Relaxed surfaces of CuAg5 (Cmmm)

Miller indices refer to the conventional cell with roughly a = 4.0 Å, b = 12.0 Å, c = 4.0 Å. A slab's termination, or an adsorbate's site, needn't be the most stable one. Unless it was free, the lattice is the bulk crystal's, which may come from another functional.

A (010) slab (10 Ag and 2 Cu atoms), relaxed in r2SCAN:
12
Lattice="4.0659 0 0 0 3.9951 0 0 0 24.3889" pbc="T T F"
Ag 2.033 0 7.229
Ag 0 1.998 7.248
Cu 0 0 9.155
Ag 2.033 1.998 9.167
Ag 2.033 0 11.142
Ag 0 1.998 11.132
Ag 0 0 13.247
Ag 2.033 1.998 13.257
Cu 2.033 0 15.234
Ag 0 1.998 15.222
Ag 2.033 1.998 17.141
Ag 0 0 17.159

A (010) slab with H added as an adsorbate (20 Ag, 4 Cu and 1 H atoms), relaxed in r2SCAN with the first 16 atoms held:
25
Lattice="4.0659 3.9951 0 -4.0659 3.9951 0 0 0 24.3889" pbc="T T F"
Ag 0 1.998 5.998
Ag -2.033 3.995 5.979
Ag 2.033 3.995 5.979
Ag 0 5.993 5.998
Cu 0 0 7.905
Ag -2.033 1.998 7.917
Ag 2.033 1.998 7.917
Cu 0 3.995 7.905
Ag 0 1.998 9.882
Ag -2.033 3.995 9.892
Ag 2.033 3.995 9.892
Ag 0 5.993 9.882
Ag 0 0 11.997
Ag -2.033 1.998 12.007
Ag 2.033 1.998 12.007
Ag 0 3.995 11.997
Cu 2.033 4.022 13.806
Cu -2.033 4.01 13.853
Ag -0.001 1.976 14.035
Ag 0.001 5.971 14.035
Ag -2.033 2.51 15.937
Ag 0.484 3.994 15.99
Ag 3.582 3.994 15.99
Ag -2.033 5.474 16.009
H 2.033 3.216 16.817

A (010) slab with H added as an adsorbate (20 Ag, 4 Cu and 1 H atoms), relaxed in r2SCAN with the first 16 atoms held:
25
Lattice="4.0659 3.9951 0 -4.0659 3.9951 0 0 0 24.3889" pbc="T T F"
Ag 0 1.998 5.998
Ag -2.033 3.995 5.979
Ag 2.033 3.995 5.979
Ag 0 5.993 5.998
Cu 0 0 7.905
Ag -2.033 1.998 7.917
Ag 2.033 1.998 7.917
Cu 0 3.995 7.905
Ag 0 1.998 9.882
Ag -2.033 3.995 9.892
Ag 2.033 3.995 9.892
Ag 0 5.993 9.882
Ag 0 0 11.997
Ag -2.033 1.998 12.007
Ag 2.033 1.998 12.007
Ag 0 3.995 11.997
Cu -2.034 3.997 13.889
Ag 0.001 1.998 13.966
Ag 0 5.993 13.965
Cu 2.03 3.997 14.081
Ag -2.035 2.021 15.918
Ag 0.004 3.996 15.942
Ag 4.057 3.995 15.936
Ag -2.034 5.971 15.917
H -2.007 3.986 16.475

A (010) slab with H added as an adsorbate (20 Ag, 4 Cu and 1 H atoms), relaxed in r2SCAN with the first 16 atoms held:
25
Lattice="4.0659 3.9951 0 -4.0659 3.9951 0 0 0 24.3889" pbc="T T F"
Ag 0 1.998 5.998
Ag -2.033 3.995 5.979
Ag 2.033 3.995 5.979
Ag 0 5.993 5.998
Cu 0 0 7.905
Ag -2.033 1.998 7.917
Ag 2.033 1.998 7.917
Cu 0 3.995 7.905
Ag 0 1.998 9.882
Ag -2.033 3.995 9.892
Ag 2.033 3.995 9.892
Ag 0 5.993 9.882
Ag 0 0 11.997
Ag -2.033 1.998 12.007
Ag 2.033 1.998 12.007
Ag 0 3.995 11.997
Cu 2.009 3.995 13.784
Cu -2.048 3.995 13.885
Ag 0.02 2.001 14.037
Ag 0.02 5.988 14.038
Ag 2.027 2.477 15.97
Ag -3.548 3.995 16.031
Ag -0.525 3.995 15.97
Ag 2.028 5.512 15.972
H 2.832 3.994 16.823

A (010) slab with H added as an adsorbate (20 Ag, 4 Cu and 1 H atoms), relaxed in r2SCAN with the first 16 atoms held:
25
Lattice="4.0659 3.9951 0 -4.0659 3.9951 0 0 0 24.3889" pbc="T T F"
Ag 0 1.998 5.998
Ag -2.033 3.995 5.979
Ag 2.033 3.995 5.979
Ag 0 5.993 5.998
Cu 0 0 7.905
Ag -2.033 1.998 7.917
Ag 2.033 1.998 7.917
Cu 0 3.995 7.905
Ag 0 1.998 9.882
Ag -2.033 3.995 9.892
Ag 2.033 3.995 9.892
Ag 0 5.993 9.882
Ag 0 0 11.997
Ag -2.033 1.998 12.007
Ag 2.033 1.998 12.007
Ag 0 3.995 11.997
Ag 0.02 1.998 13.972
Cu -2.033 4.002 13.975
Cu 2.033 3.989 13.975
Ag -0.02 5.993 13.972
Ag -2.033 1.998 15.842
Ag 0 0 15.938
Ag 2.033 1.998 15.949
Ag 0 3.995 15.938
H 2.033 1.998 17.608

A (010) slab (20 Ag and 4 Cu atoms), relaxed in r2SCAN with the first 16 atoms held:
24
Lattice="4.0659 3.9951 0 -4.0659 3.9951 0 0 0 24.3889" pbc="T T F"
Ag 0 1.998 5.998
Ag -2.033 3.995 5.979
Ag 2.033 3.995 5.979
Ag 0 5.993 5.998
Cu 0 0 7.905
Ag -2.033 1.998 7.917
Ag 2.033 1.998 7.917
Cu 0 3.995 7.905
Ag 0 1.998 9.882
Ag -2.033 3.995 9.892
Ag 2.033 3.995 9.892
Ag 0 5.993 9.882
Ag 0 0 11.997
Ag -2.033 1.998 12.007
Ag 2.033 1.998 12.007
Ag 0 3.995 11.997
Cu -2.033 3.996 13.832
Cu 2.033 3.994 13.862
Ag -0.002 1.998 14.029
Ag 0.002 5.993 14.029
Ag -2.033 2.453 15.933
Ag -2.033 5.545 15.931
Ag 0.452 3.998 15.958
Ag 3.614 3.998 15.958

A (010) slab with CO added as an adsorbate (20 Ag, 1 C, 4 Cu and 1 O atoms), relaxed in r2SCAN with the first 16 atoms held:
26
Lattice="4.0659 3.9951 0 -4.0659 3.9951 0 0 0 24.3889" pbc="T T F"
Ag 0 1.998 5.998
Ag -2.033 3.995 5.979
Ag 2.033 3.995 5.979
Ag 0 5.993 5.998
Cu 0 0 7.905
Ag -2.033 1.998 7.917
Ag 2.033 1.998 7.917
Cu 0 3.995 7.905
Ag 0 1.998 9.882
Ag -2.033 3.995 9.892
Ag 2.033 3.995 9.892
Ag 0 5.993 9.882
Ag 0 0 11.997
Ag -2.033 1.998 12.007
Ag 2.033 1.998 12.007
Ag 0 3.995 11.997
Ag 0 1.958 13.972
Cu -2.051 3.995 13.993
Cu 2.051 3.995 13.995
Ag 0 6.034 13.973
Ag -2.033 1.997 15.866
Ag 2.034 1.999 15.866
Ag -0.001 3.995 15.853
Ag -4.064 3.996 16.02
C 4.042 3.993 18.165
O 4.009 3.982 19.298

A (010) slab with CO added as an adsorbate (20 Ag, 1 C, 4 Cu and 1 O atoms), relaxed in r2SCAN with the first 16 atoms held:
26
Lattice="4.0659 3.9951 0 -4.0659 3.9951 0 0 0 24.3889" pbc="T T F"
Ag 0 1.998 5.998
Ag -2.033 3.995 5.979
Ag 2.033 3.995 5.979
Ag 0 5.993 5.998
Cu 0 0 7.905
Ag -2.033 1.998 7.917
Ag 2.033 1.998 7.917
Cu 0 3.995 7.905
Ag 0 1.998 9.882
Ag -2.033 3.995 9.892
Ag 2.033 3.995 9.892
Ag 0 5.993 9.882
Ag 0 0 11.997
Ag -2.033 1.998 12.007
Ag 2.033 1.998 12.007
Ag 0 3.995 11.997
Cu 2.021 4.003 13.942
Ag 0.032 1.962 13.983
Cu -2.056 4.019 14.011
Ag -0.017 6.011 13.962
Ag -2.026 2.005 15.847
Ag -0.007 3.984 15.864
Ag -4.039 4.011 15.993
Ag -2.046 5.965 15.971
C 2.973 3.056 17.721
O 2.956 3.073 18.865

A (010) slab with CO added as an adsorbate (20 Ag, 1 C, 4 Cu and 1 O atoms), relaxed in r2SCAN with the first 16 atoms held:
26
Lattice="4.0659 3.9951 0 -4.0659 3.9951 0 0 0 24.3889" pbc="T T F"
Ag 0 1.998 5.998
Ag -2.033 3.995 5.979
Ag 2.033 3.995 5.979
Ag 0 5.993 5.998
Cu 0 0 7.905
Ag -2.033 1.998 7.917
Ag 2.033 1.998 7.917
Cu 0 3.995 7.905
Ag 0 1.998 9.882
Ag -2.033 3.995 9.892
Ag 2.033 3.995 9.892
Ag 0 5.993 9.882
Ag 0 0 11.997
Ag -2.033 1.998 12.007
Ag 2.033 1.998 12.007
Ag 0 3.995 11.997
Cu -2.033 3.995 13.849
Ag 0 1.998 13.984
Cu 2.033 3.995 14.023
Ag 0 5.993 13.984
Ag -2.033 2.007 15.92
Ag 0.044 3.995 15.94
Ag 4.022 3.995 15.94
Ag -2.033 5.983 15.92
C -2.033 3.995 17.343
O -2.033 3.995 18.5
